Relaxed point defects in MgHgTe2 (R3m)

Each is one defect in a periodic cell, named by the atoms that it adds and removes. Nearby atoms may have rearranged, and its site needn't be the most stable one. Unless it was free, the lattice is the bulk crystal's, which may come from another functional.

Ag in place of one Hg atom (AgHg11Mg12Te24, charge +1), relaxed in r2SCAN+rVV10:
48
Lattice="-9.197 2.6549 -7.4349 -2.2992 -9.2923 -7.4349 -11.4962 1.3275 7.4349" pbc="T T T"
Hg -11.566 -4.065 -11.214
Te -13.919 -5.317 -10.261
Te -9.246 -5.334 -10.223
Mg -13.839 -5.354 -7.468
Mg -9.183 -5.307 -7.441
Mg -16.018 -1.287 -7.427
Mg -11.408 -1.34 -7.4
Mg -4.544 -5.307 -7.32
Mg -18.45 -5.093 -7.343
Mg -6.869 -1.278 -7.319
Te -11.512 -6.651 -6.865
Te -16.192 -6.616 -6.714
Te -13.724 -2.689 -6.606
Te -11.5 1.323 -6.647
Te -6.888 -6.589 -6.54
Te -9.144 -2.678 -6.543
Te -18.218 -2.552 -6.305
Ag -11.951 -6.88 -4.249
Hg -16.164 -6.73 -3.896
Hg -14.291 -2.476 -3.91
Hg -16.184 0.816 -3.909
Hg -7.009 1.315 -3.778
Hg -11.407 1.378 -3.849
Hg -6.918 -6.459 -3.702
Hg -9.025 -2.765 -3.706
Hg -4.325 -2.499 -3.722
Hg -18.386 -2.633 -3.443
Te -2.247 -4.092 -2.763
Te -9.265 -0.11 -2.83
Te -13.745 0.029 -2.803
Te -4.674 0.096 -2.765
Te -9.538 -7.154 -2.695
Te -10.954 -4.677 -2.697
Te -16.101 -4.122 -2.692
Te -6.646 -3.852 -2.747
Te -18.519 0.086 -2.689
Mg -13.823 -0.017 -0.002
Mg -9.255 -0.022 -0.036
Mg -4.563 0.077 0.032
Mg -11.337 -4.136 0.09
Te -11.525 -1.421 0.726
Te -13.737 -5.342 0.83
Te -6.89 -1.255 0.827
Te -18.397 2.726 0.83
Te -16.077 -1.315 0.884
Hg -11.615 -1.315 3.544
Te -11.626 1.269 4.583
Mg -11.517 1.319 7.363

Ag in place of one Hg atom (AgHg23Mg24Te48, charge -1), relaxed in r2SCAN+rVV10:
96
Lattice="13.7954 7.9648 0 13.7954 -7.9648 0 -4.5985 5.3099 -14.8699" pbc="T T T"
Mg 16.1 1.335 -14.867
Mg -4.592 5.305 -14.867
Mg 13.788 5.304 -14.859
Mg 6.894 9.293 -14.868
Mg 11.49 9.28 -14.864
Te 4.592 0.005 -14.03
Te 9.196 -0.001 -14.03
Te 13.803 0.001 -14.03
Te -2.29 3.973 -14.029
Te 2.304 3.978 -14.022
Te 6.891 3.979 -14.017
Te 11.488 3.977 -14.015
Te 16.095 3.987 -14.014
Te 20.692 3.984 -14.025
Te 4.597 7.964 -14.017
Te 9.188 7.955 -14.024
Te 13.79 7.958 -14.013
Hg 4.597 0.006 -11.203
Hg 9.19 0.002 -11.186
Hg 13.802 0.001 -11.185
Hg -2.298 3.976 -11.182
Hg 2.306 3.977 -11.196
Hg 6.893 3.984 -11.195
Hg 11.492 3.984 -11.171
Hg 16.097 3.984 -11.17
Hg 20.695 3.984 -11.177
Hg 4.599 7.964 -11.177
Hg 9.195 7.959 -11.181
Hg 13.799 7.964 -11.173
Te 6.883 -1.319 -10.22
Te 11.505 -1.323 -10.229
Te 0.005 2.655 -10.207
Te 4.601 2.653 -10.205
Te 9.19 2.657 -10.206
Te 13.796 2.654 -10.205
Te 18.396 2.653 -10.198
Te 2.301 6.63 -10.21
Te 6.898 6.633 -10.204
Te 11.497 6.639 -10.198
Te 16.101 6.64 -10.204
Te 9.199 10.603 -10.217
Mg 6.912 -1.34 -7.415
Mg 11.461 -1.348 -7.428
Mg 16.082 -1.338 -7.41
Mg 4.613 2.645 -7.408
Mg 9.192 2.647 -7.404
Mg 13.782 2.647 -7.405
Mg -0.007 2.655 -7.405
Mg 18.399 2.657 -7.395
Mg 22.986 2.673 -7.411
Mg 6.893 6.645 -7.405
Mg 16.105 6.629 -7.404
Mg 11.495 6.652 -7.398
Te 9.187 -2.66 -6.633
Te 13.788 -2.654 -6.584
Te 2.302 1.326 -6.586
Te 6.898 1.324 -6.567
Te 11.493 1.319 -6.583
Te 16.09 1.322 -6.585
Te 20.692 1.319 -6.567
Te 4.595 5.305 -6.587
Te 9.195 5.311 -6.582
Te 13.794 5.309 -6.587
Te 18.393 5.309 -6.566
Te 11.493 9.295 -6.568
Ag 9.186 -2.661 -3.866
Hg 13.739 -2.695 -3.716
Hg 18.398 -2.658 -3.739
Hg 2.33 1.32 -3.733
Hg 6.993 1.31 -3.695
Hg 11.431 1.305 -3.715
Hg 16.082 1.321 -3.733
Hg 20.679 1.393 -3.693
Hg 25.32 1.422 -3.695
Hg 9.206 5.343 -3.73
Hg 13.796 5.314 -3.737
Hg 18.449 5.271 -3.692
Te 16.096 -3.979 -2.79
Te 11.408 -3.92 -2.794
Te 9.209 -0.103 -2.795
Te 4.621 0.002 -2.788
Te 13.792 -0.001 -2.789
Te 18.392 -0.007 -2.778
Te 23.002 0.02 -2.788
Te 6.905 3.992 -2.785
Te 11.501 3.983 -2.787
Te 16.091 3.985 -2.782
Te 20.773 4.025 -2.79
Te 13.805 7.966 -2.787
Mg 11.499 -3.987 -0.032
Mg 16.097 -3.986 -0.001
Mg 4.61 -0.004 -0.002
Mg 9.197 0.007 -0.033
Mg 13.784 -0.009 -0.002
Mg 22.991 0.008 -0.002
Mg 20.679 3.975 -0.031

Bi in place of one Te atom (BiHg12Mg12Te23, charge +1), loosely relaxed in r2SCAN+rVV10:
48
Lattice="-9.197 2.6549 -7.4349 -2.2992 -9.2923 -7.4349 -11.4962 1.3275 7.4349" pbc="T T T"
Hg -11.229 -3.361 -11.884
Hg -9.234 -7.459 -11.03
Te -13.349 -5.519 -10.163
Bi -10.248 -5.094 -9.941
Mg -4.779 -5.21 -7.524
Mg -16.084 -1.379 -7.473
Mg -18.387 -5.41 -7.416
Mg -13.748 -5.431 -7.366
Mg -11.535 -1.402 -7.445
Mg -6.899 -1.277 -7.395
Mg -9.221 2.527 -7.369
Mg -9.337 -5.426 -7.059
Te -18.457 -2.688 -6.718
Te -9.187 -2.689 -6.661
Te -16.083 -6.69 -6.559
Te -13.819 -2.749 -6.619
Te -6.906 -6.698 -6.547
Te -11.524 1.238 -6.54
Te -11.565 -6.844 -6.37
Hg -17.977 -2.302 -4.032
Hg -13.789 -2.682 -3.778
Hg -9.163 -2.693 -3.836
Hg -4.727 -2.367 -3.772
Hg -16.082 1.366 -3.755
Hg -16.052 -6.726 -3.728
Hg -6.485 -6.603 -3.711
Hg -11.404 1.068 -3.674
Hg -11.337 -6.751 -3.526
Te -16.162 -3.999 -2.867
Te -11.472 -4.003 -2.902
Te -8.918 -7.974 -2.766
Te -6.85 -3.982 -2.819
Te -2.476 -3.816 -2.82
Te -9.043 -0.111 -2.795
Te -13.822 -0.043 -2.794
Te -18.463 0.094 -2.78
Te -4.713 0.211 -2.772
Mg -11.514 -3.943 -0.145
Mg -9.197 -0.119 -0.014
Mg -4.595 -0.069 0.01
Mg -13.797 -0.027 -0.003
Te -13.905 -5.286 0.39
Te -11.524 -1.374 0.842
Te -16.12 -1.294 0.838
Te -6.89 -1.405 0.855
Te -18.389 2.669 0.946
Hg -11.607 -1.285 3.663
Te -11.466 1.297 4.714

Bi in place of one Te atom (BiHg12Mg12Te23, charge +3), loosely relaxed in r2SCAN+rVV10:
48
Lattice="-9.197 2.6549 -7.4349 -2.2992 -9.2923 -7.4349 -11.4962 1.3275 7.4349" pbc="T T T"
Hg -11.01 -3.941 -10.89
Te -13.517 -5.338 -10.173
Bi -8.636 -4.236 -9.337
Mg -18.369 -5.437 -7.526
Mg -11.649 -1.248 -7.519
Mg -2.384 -9.185 -7.379
Mg -13.735 -5.314 -7.369
Mg -4.611 -5.365 -7.236
Te -18.467 -2.731 -6.834
Te -9.303 -2.73 -6.813
Te -7.049 -6.605 -6.66
Te -11.273 -6.448 -6.668
Te -13.89 -2.638 -6.661
Te -11.595 1.392 -6.657
Te -16.059 -6.651 -6.644
Mg -9.08 -5.161 -5.277
Hg -17.559 -2.718 -4.272
Hg -6.875 0.758 -4.06
Hg -15.824 1.357 -4.058
Hg -4.82 -2.594 -3.961
Hg -6.6 -7.079 -3.912
Hg -11.555 -6.818 -3.878
Hg -16.041 -6.737 -3.857
Hg -13.759 -2.683 -3.861
Hg -11.734 1.431 -3.874
Te -7.088 -4.153 -3.134
Hg -9.297 -2.418 -3.041
Te -9.17 -8.065 -2.902
Te -18.775 -0.409 -2.944
Te -11.528 -4.081 -2.838
Te -2.597 -3.884 -2.841
Te -13.849 -0.084 -2.793
Te -4.59 -0.004 -2.804
Te -9.306 0.28 -2.78
Te -15.928 -4.154 -2.678
Mg -6.959 -4.108 -0.303
Mg -18.451 -0.004 -0.161
Mg -11.631 -3.94 0.008
Mg -13.811 -0.016 0.022
Mg -4.756 0.002 -0.008
Mg -9.225 0.166 0.079
Te -7.037 -1.46 0.655
Te -16.175 -1.308 0.683
Te -18.461 2.645 0.684
Te -11.488 -1.282 0.811
Te -13.782 -5.292 1.087
Hg -11.786 -1.342 3.643
Te -11.485 1.269 4.669

Bi in place of one Te atom (BiHg12Mg12Te23, charge +2, atomic moments summing to 0.7 μB), loosely relaxed in r2SCAN+rVV10:
48
Lattice="-9.197 2.6549 -7.4349 -2.2992 -9.2923 -7.4349 -11.4962 1.3275 7.4349" pbc="T T T"
Te -13.416 -5.579 -10.217
Bi -10.414 -5.126 -9.928
Mg -16.092 -1.373 -7.468
Mg -18.391 -5.394 -7.405
Mg -13.765 -5.416 -7.407
Mg -11.544 -1.421 -7.399
Mg -6.886 -1.27 -7.369
Mg -9.189 2.493 -7.415
Mg -9.16 -5.442 -6.869
Te -18.435 -2.689 -6.676
Te -9.18 -2.714 -6.702
Te -16.08 -6.684 -6.587
Te -13.83 -2.755 -6.635
Te -11.497 1.226 -6.571
Te -11.495 -6.792 -6.509
Te -6.786 -6.759 -6.532
Hg -2.266 -5.774 -4.371
Hg -17.951 -2.29 -3.988
Hg -16.079 -6.699 -3.768
Hg -9.206 -2.798 -3.849
Hg -13.825 -2.673 -3.802
Hg -4.782 -2.32 -3.811
Hg -16.079 1.35 -3.767
Hg -6.546 -6.6 -3.687
Hg -11.414 0.991 -3.726
Hg -11.317 -6.745 -3.604
Hg -7.027 1.773 -3.547
Te -11.525 -4.03 -2.904
Te -8.945 -7.984 -2.774
Te -16.144 -4.009 -2.833
Te -6.849 -3.978 -2.821
Te -2.445 -3.642 -2.752
Te -9.079 -0.197 -2.832
Te -13.831 -0.051 -2.805
Te -18.452 0.106 -2.753
Te -4.724 0.243 -2.767
Mg -16.173 -3.91 -0.058
Mg -11.466 -3.94 -0.133
Mg -9.184 -0.126 -0.054
Mg -4.59 -0.119 0.006
Mg -13.795 -0.019 -0.014
Te -13.812 -5.335 0.527
Te -11.516 -1.357 0.823
Te -16.105 -1.303 0.83
Te -6.897 -1.402 0.852
Te -18.38 2.674 0.987
Hg -11.517 -1.242 3.622
Te -11.451 1.352 4.658

Rb in place of one Mg atom (Hg12Mg11RbTe24, charge +1), loosely relaxed in r2SCAN+rVV10:
48
Lattice="-9.197 2.6549 -7.4349 -2.2992 -9.2923 -7.4349 -11.4962 1.3275 7.4349" pbc="T T T"
Hg -11.238 -3.617 -11.238
Te -9.164 -5.291 -10.256
Te -13.682 -4.962 -10.208
Mg -13.828 -5.422 -7.46
Mg -18.475 -5.316 -7.476
Mg -9.068 -5.237 -7.501
Mg -11.708 -1.58 -7.247
Te -11.4 -6.584 -6.805
Te -16.167 -6.657 -6.657
Te -6.84 -6.676 -6.638
Te -14.017 -2.837 -6.572
Te -18.425 -2.675 -6.641
Te -9.201 -2.586 -6.641
Te -12.469 0.77 -5.521
Hg -11.211 -6.47 -4.029
Hg -15.87 -6.639 -3.809
Hg -6.912 -6.638 -3.829
Hg -9.211 -2.669 -3.831
Hg -18.389 -2.648 -3.823
Hg -4.551 -2.62 -3.789
Hg -6.457 1.372 -3.813
Hg -13.894 -2.8 -3.743
Hg -16.279 1.32 -3.75
Hg -10.646 1.822 -3.402
Te -13.782 0.014 -3.172
Te -6.872 -3.965 -2.89
Te -9.153 -7.976 -2.847
Te -16.165 -4.023 -2.753
Te -11.488 -3.939 -2.843
Te -8.842 -0.075 -2.779
Te -18.475 -0.034 -2.759
Te -2.23 -3.726 -2.597
Te -4.348 -0.06 -2.598
Mg -6.977 -4.029 -0.102
Rb -1.012 -0.588 -0.123
Mg -11.546 -4.057 -0.036
Mg -9.314 0.027 -0.033
Mg -15.971 -4.009 0.057
Mg -13.791 0.008 0.1
Mg -18.355 0.121 0.051
Mg -4.926 -0.058 0.19
Te -11.554 -1.38 0.767
Te -16.093 -1.325 0.792
Te -13.756 -5.359 0.899
Te -7.171 -1.429 0.857
Te -18.411 2.717 0.89
Hg -11.395 -1.124 3.612
Te -11.183 1.51 4.382

Rb in place of one Mg atom (Hg24Mg23RbTe48, charge -1), relaxed in r2SCAN+rVV10:
96
Lattice="13.7954 7.9648 0 13.7954 -7.9648 0 -4.5985 5.3099 -14.8699" pbc="T T T"
Mg 16.081 1.335 -14.852
Mg 18.231 5.325 -14.865
Mg 16.103 9.277 -14.855
Mg 9.183 5.356 -14.837
Te 9.222 0.439 -14.152
Te -1.926 3.821 -14.148
Te 4.612 0.011 -14.02
Te 13.788 0.025 -14.02
Te 20.232 3.723 -14.016
Te 2.393 3.94 -13.988
Te 15.973 3.969 -14.003
Te 6.883 4.077 -13.984
Te 11.505 4.112 -13.99
Te 4.505 7.877 -14.011
Te 13.855 7.93 -13.968
Te 9.197 8.007 -14.017
Rb 9.149 -2.669 -13.069
Hg 9.263 0.368 -11.364
Hg -1.96 3.878 -11.363
Hg 4.685 -0.033 -11.18
Hg 13.717 -0.005 -11.176
Hg 20.434 3.843 -11.203
Hg 2.381 3.999 -11.165
Hg 16.03 3.996 -11.184
Hg 6.872 4.05 -11.156
Hg 11.542 4.085 -11.163
Hg 4.56 7.926 -11.192
Hg 9.191 8.089 -11.174
Hg 13.838 7.943 -11.126
Te 11.412 -1.354 -10.328
Te 7.02 -1.341 -10.328
Te 9.242 10.757 -10.306
Te 4.64 2.633 -10.178
Te 13.759 2.659 -10.174
Te 2.249 6.642 -10.208
Te 16.153 6.636 -10.187
Te 6.905 6.706 -10.204
Te 11.483 6.723 -10.171
Te 0.147 2.611 -10.087
Te 18.234 2.576 -10.101
Te 9.214 2.839 -10.117
Mg 6.918 -1.338 -7.534
Mg 11.503 -1.309 -7.527
Mg 23.024 2.691 -7.503
Mg 16.087 -1.322 -7.418
Mg 4.602 2.655 -7.379
Mg 13.79 2.716 -7.376
Mg 6.923 6.665 -7.413
Mg 11.503 6.673 -7.376
Mg 16.115 6.668 -7.39
Mg 0.025 2.658 -7.3
Mg 9.207 2.701 -7.334
Mg 18.376 2.667 -7.326
Te 9.213 -2.629 -6.622
Te 13.781 -2.62 -6.581
Te 6.915 1.308 -6.616
Te 11.508 1.33 -6.596
Te 16.066 1.326 -6.566
Te 20.728 1.367 -6.607
Te 4.614 5.333 -6.615
Te 18.424 5.338 -6.573
Te 2.323 1.333 -6.465
Te 9.203 5.352 -6.507
Te 13.813 5.365 -6.515
Te 11.496 9.32 -6.52
Hg 9.211 -2.648 -3.777
Hg 18.408 -2.638 -3.771
Hg 6.908 1.318 -3.781
Hg 20.772 1.343 -3.756
Hg 13.786 -2.648 -3.717
Hg 25.517 1.237 -3.682
Hg 16.081 1.318 -3.729
Hg 11.514 1.403 -3.748
Hg 18.383 5.324 -3.703
Hg 13.823 5.58 -3.662
Hg 2.156 1.255 -3.595
Hg 9.201 5.338 -3.623
Te 11.484 -3.992 -2.813
Te 16.121 -3.956 -2.818
Te 4.619 0.033 -2.792
Te 9.225 0.015 -2.816
Te 13.782 0.01 -2.758
Te 18.427 0.028 -2.821
Te 23.046 0.046 -2.773
Te 6.89 3.973 -2.777
Te 11.547 4.024 -2.786
Te 16.071 3.989 -2.815
Te 20.707 4.002 -2.782
Te 13.807 7.996 -2.319
Mg 11.426 -3.843 -0.032
Mg 16.194 -3.806 -0.036
Mg 4.787 0.035 -0.014
Mg 9.197 -0.025 -0.033
Mg 18.375 0.039 -0.032
Mg 11.406 3.847 -0.008
Mg 16.169 3.886 -0.029

As in place of one Te atom (AsHg12Mg12Te23, charge +1), relaxed in r2SCAN+rVV10:
48
Lattice="-9.197 2.6549 -7.4349 -2.2992 -9.2923 -7.4349 -11.4962 1.3275 7.4349" pbc="T T T"
Hg -10.931 -3.498 -11.608
Te -13.013 -5.501 -10.112
As -10.312 -5.42 -10.024
Mg -9.467 -5.353 -7.506
Mg -16.066 -1.443 -7.482
Mg -4.692 -5.218 -7.44
Mg -11.52 -1.314 -7.411
Mg -6.931 -1.266 -7.393
Mg -18.349 -5.358 -7.342
Mg -13.61 -5.448 -7.349
Mg -9.225 2.612 -7.326
Te -7.014 -6.628 -6.804
Te -9.207 -2.701 -6.705
Te -16.021 -6.637 -6.588
Te -18.439 -2.662 -6.632
Te -13.772 -2.748 -6.613
Te -11.517 1.31 -6.479
Te -11.457 -6.835 -6.321
Hg -7.356 -6.396 -4.074
Hg -9.121 -2.815 -3.893
Hg -17.896 -2.297 -3.936
Hg -16.164 -6.683 -3.762
Hg -13.736 -2.629 -3.785
Hg -4.603 -2.413 -3.823
Hg -16.047 1.301 -3.828
Hg -11.343 1.168 -3.592
Hg -7.13 1.667 -3.646
Hg -11.525 -6.722 -3.475
Te -16.071 -3.996 -2.802
Te -11.458 -3.997 -2.849
Te -6.775 -4.014 -2.836
Te -2.389 -3.836 -2.791
Te -9.094 -0.254 -2.766
Te -13.777 0.008 -2.789
Te -18.442 0.121 -2.772
Te -4.776 0.181 -2.809
Te -9.127 -8.04 -2.72
Mg -11.498 -3.915 -0.089
Mg -9.172 -0.089 0.01
Mg -4.585 -0.072 -0.02
Mg -13.786 0.013 0
Te -13.833 -5.245 0.62
Te -6.865 -1.441 0.805
Te -16.118 -1.26 0.805
Te -11.511 -1.326 0.854
Te -18.388 2.695 0.929
Hg -11.568 -1.245 3.663
Te -11.593 1.327 4.754

As in place of one Te atom (AsHg24Mg24Te47, charge -1), relaxed in r2SCAN+rVV10:
96
Lattice="13.7954 7.9648 0 13.7954 -7.9648 0 -4.5985 5.3099 -14.8699" pbc="T T T"
Mg 9.193 -2.649 -14.857
Mg 11.488 1.326 -14.859
Mg 13.795 5.316 -14.858
Mg 2.302 9.286 -14.858
Mg 6.892 9.286 -14.856
Mg 11.5 9.29 -14.858
Mg 2.322 1.337 -14.845
Mg 6.874 1.343 -14.842
Mg 0.015 5.298 -14.848
Mg 4.602 5.281 -14.845
Mg 9.173 5.295 -14.841
Mg 18.392 5.332 -14.843
Te 4.599 0.002 -13.988
Te 9.186 0.006 -14.023
Te 13.791 -0.002 -14.033
Te -2.303 3.984 -14.031
Te 2.3 3.98 -13.997
Te 6.895 3.981 -13.978
Te 11.496 3.984 -14.031
Te 16.094 3.98 -14.032
Te 20.69 3.98 -14.031
Te 4.597 7.952 -14.022
Te 9.199 7.962 -14.032
Te 13.803 7.971 -14.022
Hg 9.16 0.028 -11.154
Hg 13.816 -0.019 -11.174
Hg -2.269 3.977 -11.172
Hg 11.473 3.976 -11.172
Hg 16.103 4.008 -11.173
Hg 20.689 4.009 -11.172
Hg 4.602 7.921 -11.153
Hg 9.181 7.951 -11.174
Hg 13.835 7.993 -11.154
Hg 4.599 0.317 -11.112
Hg 2.583 3.829 -11.127
Hg 6.615 3.824 -11.098
Te 6.844 -1.302 -10.258
Te 0.054 2.696 -10.256
Te 9.149 2.695 -10.255
Te 2.293 6.577 -10.256
Te 6.91 6.581 -10.254
Te 16.149 6.658 -10.255
Te 11.482 -1.317 -10.236
Te 18.396 2.639 -10.235
Te 13.797 2.653 -10.238
Te 11.512 6.647 -10.235
Te 9.2 10.622 -10.237
As 4.593 2.65 -10.09
Mg 6.893 -1.32 -7.476
Mg 16.099 -1.335 -7.474
Mg 0.004 2.653 -7.475
Mg 4.595 2.653 -7.511
Mg 9.186 2.651 -7.474
Mg 6.892 6.633 -7.473
Mg 16.094 6.643 -7.474
Mg 11.49 -1.326 -7.447
Mg 13.793 2.652 -7.448
Mg 18.392 2.65 -7.446
Mg 22.99 2.656 -7.447
Mg 11.499 6.641 -7.446
Te 9.188 -2.653 -6.602
Te 13.793 -2.655 -6.605
Te 2.3 1.329 -6.607
Te 6.889 1.329 -6.608
Te 11.489 1.332 -6.604
Te 16.091 1.319 -6.604
Te 20.693 1.321 -6.602
Te 4.598 5.303 -6.607
Te 9.196 5.309 -6.605
Te 13.8 5.309 -6.604
Te 18.392 5.31 -6.605
Te 11.497 9.298 -6.602
Hg 9.198 -2.652 -3.758
Hg 13.792 -2.655 -3.761
Hg 18.396 -2.657 -3.773
Hg 2.305 1.326 -3.773
Hg 6.901 1.324 -3.772
Hg 11.493 1.324 -3.761
Hg 16.092 1.323 -3.762
Hg 20.696 1.331 -3.76
Hg 25.292 1.335 -3.76
Hg 9.197 5.314 -3.762
Hg 13.798 5.311 -3.762
Hg 18.402 5.31 -3.763
Te 11.498 -3.98 -2.778
Te 16.096 -3.984 -2.788
Te 4.601 -0.001 -2.78
Te 9.198 0.001 -2.78
Te 13.795 -0.001 -2.776
Te 18.397 -0.003 -2.787
Te 22.995 0.001 -2.777
Te 6.899 3.979 -2.786
Te 11.498 3.98 -2.785
Te 16.099 3.98 -2.788
Te 20.695 3.981 -2.78
Te 13.797 7.966 -2.785
